Relaxed structures: Fm-3m SrSe(100) on I4/mmm Ca4P2O(001)

5 cells of SrSe(100) on 5 of Ca4P2O(001), with [03-1] along [2-10]; the film is strained by +1.4% and +1.4% in the plane and −0.2% along its normal. The learned potential PET-MAD placed the film on the substrate, for up to three pairs of terminations. DFT then relaxed up to 6 Å on each side of the interface, with the rest of the substrate held and the rest of the film rigid, and the same atoms of each slab alone.

The interface (60 Ca, 15 O, 30 P, 30 Se and 30 Sr atoms), relaxed in r2SCAN+rVV10:
165
Lattice="4.4829 8.9659 0 -8.9659 4.4829 0 0 0 51.84" pbc="T T F"
Ca 0.003 0.005 6.677
Ca -4.48 4.488 6.677
Ca 0.002 4.488 6.677
Ca -4.48 8.971 6.677
Ca 0.003 8.971 6.677
P -2.247 2.239 7.126
P -6.73 6.722 7.126
P -2.247 6.722 7.126
P 2.236 6.722 7.126
P -2.247 11.205 7.126
O -4.484 4.481 9.146
O -0.001 4.481 9.146
O -4.484 8.964 9.146
O -0.001 8.964 9.146
O 4.482 8.964 9.146
Ca -0.003 2.241 9.19
Ca -6.727 4.482 9.187
Ca -2.244 4.482 9.187
Ca 2.239 4.482 9.187
Ca -4.486 6.724 9.19
Ca -0.003 6.724 9.19
Ca -2.244 8.965 9.187
Ca 2.239 8.965 9.187
Ca -4.486 11.207 9.19
Ca -0.003 11.207 9.19
P -2.241 2.241 11.247
P -6.724 6.724 11.247
P -2.241 6.724 11.247
P 2.241 6.724 11.247
P -2.241 11.207 11.247
Ca 0 0 11.806
Ca -4.483 4.483 11.806
Ca 0 4.483 11.806
Ca -4.483 8.966 11.806
Ca 0 8.966 11.806
Ca -2.241 2.241 14.11
Ca -6.724 6.724 14.11
Ca -2.241 6.724 14.11
Ca 2.241 6.724 14.11
Ca -2.241 11.207 14.11
P 0 0 14.669
P -4.483 4.483 14.669
P 0 4.483 14.669
P -4.483 8.966 14.669
P 0 8.966 14.669
Ca -4.483 2.241 16.71
O -2.241 2.241 16.71
Ca 0 2.241 16.71
Ca -6.724 4.483 16.71
Ca -2.241 4.483 16.71
Ca 2.241 4.483 16.71
O -6.724 6.724 16.71
Ca -4.483 6.724 16.71
O -2.241 6.724 16.71
Ca 0 6.724 16.71
O 2.241 6.724 16.71
Ca -2.242 8.966 16.71
Ca 2.241 8.966 16.71
Ca -4.483 11.207 16.71
O -2.241 11.207 16.71
P 0 0 18.751
P -4.483 4.483 18.751
P 0 4.483 18.751
P -4.483 8.966 18.751
P 0 8.966 18.751
Ca -2.241 2.241 19.31
Ca -6.724 6.724 19.31
Ca -2.241 6.724 19.31
Ca 2.241 6.724 19.31
Ca -2.241 11.207 19.31
Ca 0 0 21.614
Ca -4.483 4.483 21.614
Ca 0 4.483 21.614
Ca -4.483 8.966 21.614
Ca 0 8.966 21.614
P -2.241 2.241 22.173
P -6.724 6.724 22.173
P -2.241 6.724 22.173
P 2.241 6.724 22.173
P -2.241 11.207 22.173
Ca -4.483 2.241 24.183
O -8.964 4.482 24.204
Ca -2.204 4.465 24.165
Ca -4.497 6.688 24.162
Ca 0.017 6.759 24.161
Ca -6.724 8.965 24.185
Ca -2.276 8.982 24.163
Ca -0.029 2.249 24.293
Ca -6.715 4.513 24.291
O -4.434 4.477 24.267
O 0.006 4.53 24.259
O -4.487 8.917 24.265
Ca 2.234 8.936 24.287
O -0.047 8.97 24.258
Ca -4.453 11.198 24.29
P -2.283 2.092 26.281
P -2.237 6.723 26.294
P 2.386 6.689 26.279
P -6.868 6.764 26.283
P -2.203 11.349 26.281
Ca -4.088 4.33 26.746
Ca -4.628 8.569 26.746
Ca -0.386 9.117 26.744
Ca 0.158 4.882 26.752
Ca -4.481 13.443 26.755
Se -2.873 3.723 29.625
Se 0.768 6.072 29.625
Sr -2.229 6.719 29.59
Se -5.225 7.362 29.624
Se -1.585 9.716 29.625
Sr 0.674 2.984 29.65
Sr -5.961 3.818 29.658
Se -8.954 4.477 29.699
Sr 1.504 9.621 29.65
Sr -5.127 10.451 29.656
Se 0.472 3.1 32.716
Sr -2.69 3.618 32.709
Se -5.846 4.018 32.718
Sr 0.872 6.254 32.709
Sr -5.327 7.181 32.71
Se 1.39 9.417 32.716
Sr -1.763 9.817 32.71
Se -4.927 10.335 32.717
Sr -8.953 4.477 32.797
Se -2.228 6.718 32.761
Sr 0.462 3.131 35.838
Se -2.676 3.579 35.838
Sr -5.814 4.028 35.838
Se -8.952 4.476 35.838
Se 0.91 6.269 35.838
Sr -2.228 6.717 35.838
Se -5.366 7.166 35.838
Sr 1.358 9.407 35.838
Se -1.78 9.855 35.838
Sr -4.918 10.304 35.838
Se 0.462 3.131 38.957
Sr -2.676 3.579 38.957
Se -5.814 4.028 38.957
Sr -8.952 4.476 38.957
Sr 0.91 6.269 38.957
Se -2.228 6.717 38.957
Sr -5.366 7.166 38.957
Se 1.358 9.407 38.957
Sr -1.78 9.855 38.957
Se -4.918 10.304 38.957
Sr 0.47 3.135 42.081
Se -2.674 3.581 42.056
Sr -5.806 4.032 42.081
Se -8.95 4.478 42.056
Se 0.912 6.271 42.056
Sr -2.22 6.722 42.081
Se -5.364 7.168 42.056
Sr 1.367 9.412 42.081
Se -1.778 9.857 42.056
Sr -4.91 10.308 42.081
Sr -2.673 3.582 45.102
Sr -8.949 4.478 45.102
Sr 0.913 6.271 45.102
Sr -5.363 7.168 45.102
Sr -1.776 9.858 45.102
Se 0.464 3.134 45.184
Se -5.812 4.03 45.184
Se -2.225 6.72 45.184
Se 1.361 9.41 45.184
Se -4.915 10.306 45.184

The strained slab of Fm-3m SrSe(100) alone (30 Se and 30 Sr atoms), relaxed in r2SCAN+rVV10:
60
Lattice="4.4829 8.9659 0 -8.9659 4.4829 0 0 0 28.8" pbc="T T F"
Se -2.673 3.579 6.614
Se -8.949 4.475 6.614
Se 0.914 6.268 6.614
Se -5.362 7.165 6.614
Se -1.776 9.855 6.614
Sr 0.466 3.129 6.695
Sr -5.81 4.026 6.695
Sr -2.224 6.715 6.695
Sr 1.363 9.405 6.695
Sr -4.913 10.302 6.695
Se 0.464 3.13 9.741
Sr -2.673 3.577 9.716
Se -5.812 4.026 9.741
Sr -8.949 4.474 9.716
Sr 0.914 6.267 9.716
Se -2.226 6.716 9.741
Sr -5.362 7.163 9.716
Se 1.36 9.406 9.741
Sr -1.776 9.853 9.716
Se -4.916 10.302 9.741
Sr 0.463 3.128 12.84
Se -2.675 3.576 12.84
Sr -5.813 4.024 12.84
Se 0.911 6.266 12.84
Sr -2.227 6.714 12.84
Se -5.365 7.162 12.84
Sr 1.359 9.404 12.84
Se -1.779 9.852 12.84
Sr -4.917 10.3 12.84
Se -4.469 13.438 12.84
Se 0.463 3.128 15.959
Sr -2.675 3.576 15.959
Se -5.813 4.024 15.959
Sr 0.911 6.266 15.959
Se -2.227 6.714 15.959
Sr -5.365 7.162 15.959
Se 1.359 9.404 15.959
Sr -1.779 9.852 15.959
Se -4.917 10.3 15.959
Sr -4.469 13.438 15.959
Sr 0.471 3.132 19.083
Se -2.674 3.578 19.058
Sr -5.805 4.029 19.083
Se -8.95 4.475 19.058
Se 0.913 6.268 19.058
Sr -2.219 6.718 19.083
Se -5.363 7.164 19.058
Sr 1.367 9.408 19.083
Se -1.777 9.854 19.058
Sr -4.909 10.305 19.083
Sr -2.672 3.578 22.104
Sr -8.948 4.475 22.104
Sr 0.914 6.268 22.104
Sr -5.362 7.164 22.104
Sr -1.776 9.854 22.104
Se 0.465 3.13 22.187
Se -5.811 4.027 22.187
Se -2.225 6.716 22.187
Se 1.362 9.406 22.187
Se -4.914 10.303 22.187
